Relaxed crystal structures

Rb3Ca2Br6F (I4/mmm), relaxed in r2SCAN+rVV10:
{"group": "I4/mmm", "cell": {"a": 5.67, "c": 25.766}, "sites": [["Rb", "2a", 0, 0, 0], ["Rb", "4e", 0, 0, 0.1767], ["Ca", "4e", 0, 0, 0.4167], ["Br", "4e", 0, 0, 0.3054], ["Br", "8g", 0, 0.5, 0.0836], ["F", "2b", 0, 0, 0.5]]}

RbSc2F7 (I4/mmm), relaxed in r2SCAN+rVV10:
{"group": "I4/mmm", "cell": {"a": 4.065, "c": 15.908}, "sites": [["Rb", "2a", 0, 0, 0], ["Sc", "4e", 0, 0, 0.3565], ["F", "4e", 0, 0, 0.2399], ["F", "8g", 0, 0.5, 0.1204], ["F", "2b", 0, 0, 0.5]]}

RbSc2Cl2F5 (I4/mmm), relaxed in r2SCAN+rVV10:
{"group": "I4/mmm", "cell": {"a": 4.082, "c": 22.854}, "sites": [["Rb", "2a", 0, 0, 0], ["Sc", "4e", 0, 0, 0.3998], ["Cl", "4e", 0, 0, 0.3014], ["F", "8g", 0, 0.5, 0.0849], ["F", "2b", 0, 0, 0.5]]}

RbTiF5 (I4/mmm), relaxed in r2SCAN+rVV10:
{"group": "I4/mmm", "cell": {"a": 7.791, "c": 7.779}, "sites": [["Ti", "2a", 0, 0, 0], ["Ti", "2b", 0, 0, 0.5], ["Rb", "4d", 0, 0.5, 0.25], ["F", "4e", 0, 0, 0.2513], ["F", "8h", 0.1659, 0.1659, 0], ["F", "8j", 0.264, 0.5, 0]]}

RbSiF5 (I4/mmm), relaxed in r2SCAN+rVV10:
{"group": "I4/mmm", "cell": {"a": 7.519, "c": 7.189}, "sites": [["Si", "2a", 0, 0, 0], ["Si", "2b", 0, 0, 0.5], ["Rb", "4d", 0, 0.5, 0.25], ["F", "4e", 0, 0, 0.2515], ["F", "8h", 0.1552, 0.1552, 0], ["F", "8j", 0.2803, 0.5, 0]]}

RbSiF5 (P4/mmm), relaxed in r2SCAN+rVV10:
{"group": "P4/mmm", "cell": {"a": 5.413, "c": 3.604}, "sites": [["Si", "1a", 0, 0, 0], ["Rb", "1d", 0.5, 0.5, 0.5], ["F", "1b", 0, 0, 0.5], ["F", "4j", 0.216, 0.216, 0]]}

Rb3Mg2Cl4F7 (I4/mmm), relaxed in r2SCAN+rVV10:
{"group": "I4/mmm", "cell": {"a": 4.003, "c": 38.302}, "sites": [["Rb", "2a", 0, 0, 0], ["Rb", "4e", 0, 0, 0.1095], ["Mg", "4e", 0, 0, 0.4472], ["F", "2b", 0, 0, 0.5], ["F", "8g", 0, 0.5, 0.0535], ["F", "4e", 0, 0, 0.3954], ["Cl", "4e", 0, 0, 0.3331], ["Cl", "4e", 0, 0, 0.2801]]}

Rb3Mg2Cl2F9 (I4/mmm), relaxed in r2SCAN+rVV10:
{"group": "I4/mmm", "cell": {"a": 4.033, "c": 30.539}, "sites": [["Rb", "2a", 0, 0, 0], ["Rb", "4e", 0, 0, 0.1393], ["Mg", "4e", 0, 0, 0.4344], ["F", "2b", 0, 0, 0.5], ["F", "8g", 0, 0.5, 0.0669], ["F", "4e", 0, 0, 0.3696], ["Cl", "4e", 0, 0, 0.2986], ["F", "4e", 0, 0, 0.2437]]}

Rb3Mg2Br4F7 (I4/mmm), relaxed in r2SCAN+rVV10:
{"group": "I4/mmm", "cell": {"a": 4.02, "c": 39.969}, "sites": [["Rb", "2a", 0, 0, 0], ["Rb", "4e", 0, 0, 0.1045], ["Mg", "4e", 0, 0, 0.4496], ["F", "2b", 0, 0, 0.5], ["F", "8g", 0, 0.5, 0.0511], ["F", "4e", 0, 0, 0.4], ["Br", "4e", 0, 0, 0.3382], ["Br", "4e", 0, 0, 0.28]]}

RbIn2Cl2F5 (I4/mmm), relaxed in r2SCAN+rVV10:
{"group": "I4/mmm", "cell": {"a": 4.213, "c": 22.688}, "sites": [["Rb", "2a", 0, 0, 0], ["In", "4e", 0, 0, 0.4011], ["Cl", "4e", 0, 0, 0.3002], ["F", "8g", 0, 0.5, 0.0799], ["F", "2b", 0, 0, 0.5]]}

RbIn2Cl2F5 (I4/mmm), relaxed in r2SCAN:
{"group": "I4/mmm", "cell": {"a": 4.235, "c": 23.315}, "sites": [["Rb", "2a", 0, 0, 0], ["In", "4e", 0, 0, 0.4035], ["Cl", "4e", 0, 0, 0.3053], ["F", "8g", 0, 0.5, 0.0781], ["F", "2b", 0, 0, 0.5]]}

RbSc2I2F5 (I4/mmm), relaxed in r2SCAN+rVV10:
{"group": "I4/mmm", "cell": {"a": 4.104, "c": 25.747}, "sites": [["Rb", "2a", 0, 0, 0], ["Sc", "4e", 0, 0, 0.4119], ["I", "4e", 0, 0, 0.3098], ["F", "8g", 0, 0.5, 0.075], ["F", "2b", 0, 0, 0.5]]}

Rb2ScAlF8 (I4/mmm), relaxed in r2SCAN+rVV10:
{"group": "I4/mmm", "cell": {"a": 5.403, "c": 12.793}, "sites": [["Al", "2a", 0, 0, 0], ["Sc", "2b", 0, 0, 0.5], ["Rb", "4d", 0, 0.5, 0.25], ["F", "8h", 0.2372, 0.2372, 0], ["F", "4e", 0, 0, 0.1382], ["F", "4e", 0, 0, 0.3459]]}

RbFe2Cl2F5 (I4/mmm), relaxed in r2SCAN:
{"group": "I4/mmm", "cell": {"a": 3.944, "c": 22.923}, "sites": [["Rb", "2a", 0, 0, 0], ["Fe", "4e", 0, 0, 0.4008], ["Cl", "4e", 0, 0, 0.3074], ["F", "8g", 0, 0.5, 0.0862], ["F", "2b", 0, 0, 0.5]]}

RbMn2Cl2F5 (I4/mmm), relaxed in r2SCAN:
{"group": "I4/mmm", "cell": {"a": 4.018, "c": 21.873}, "sites": [["Rb", "2a", 0, 0, 0], ["Mn", "4e", 0, 0, 0.4034], ["Cl", "4e", 0, 0, 0.3056], ["F", "8g", 0, 0.5, 0.0879], ["F", "2b", 0, 0, 0.5]]}

RbFe2Br2F5 (I4/mmm), relaxed in r2SCAN+rVV10:
{"group": "I4/mmm", "cell": {"a": 3.933, "c": 23.419}, "sites": [["Rb", "2a", 0, 0, 0], ["Fe", "4e", 0, 0, 0.4037], ["Br", "4e", 0, 0, 0.3059], ["F", "8g", 0, 0.5, 0.0838], ["F", "2b", 0, 0, 0.5]]}

RbFe2Cl2F5 (I4/mmm), relaxed in r2SCAN+rVV10:
{"group": "I4/mmm", "cell": {"a": 3.929, "c": 22.282}, "sites": [["Rb", "2a", 0, 0, 0], ["Fe", "4e", 0, 0, 0.3985], ["Cl", "4e", 0, 0, 0.3026], ["F", "8g", 0, 0.5, 0.088], ["F", "2b", 0, 0, 0.5]]}

RbFe2Cl2F5 (P21/m), relaxed in r2SCAN+rVV10:
{"group": "P2_1/m", "cell": {"a": 7.721, "b": 7.546, "c": 7.071, "beta": 111.59}, "sites": [["Fe", "2a", 0, 0, 0], ["Fe", "2e", 0.4251, 0.25, 0.1727], ["Rb", "2e", 0.1128, 0.25, 0.4922], ["F", "2e", 0.9386, 0.25, 0.9951], ["F", "4f", 0.2629, 0.0684, 0.1806], ["F", "4f", 0.9406, -0.0273, 0.2293], ["Cl", "2e", 0.6551, 0.25, 0.4619], ["Cl", "2e", 0.498, 0.25, -0.0925]]}

RbFe2Cl2F5 (P4/mbm), relaxed in r2SCAN+rVV10:
{"group": "P4/mbm", "cell": {"a": 5.431, "c": 12.113}, "sites": [["Rb", "2c", 0, 0.5, 0.5], ["Fe", "4e", 0, 0, 0.1584], ["Cl", "4e", 0, 0, 0.3524], ["F", "2a", 0, 0, 0], ["F", "8k", 0.2184, 0.7184, 0.156]]}

RbFe2Cl2F5 (Cmcm), relaxed in r2SCAN+rVV10:
{"group": "Cmcm", "cell": {"a": 5.428, "b": 24.197, "c": 5.431}, "sites": [["Rb", "4c", 0, 0.25, 0.25], ["Fe", "4c", 0, 0.6323, 0.25], ["Fe", "4c", 0, 0.8528, 0.25], ["Cl", "4c", 0, 0.545, 0.25], ["Cl", "4c", 0, 0.9418, 0.25], ["F", "4c", 0, 0.7714, 0.25], ["F", "16h", 0.2404, 0.3422, 0.5097]]}
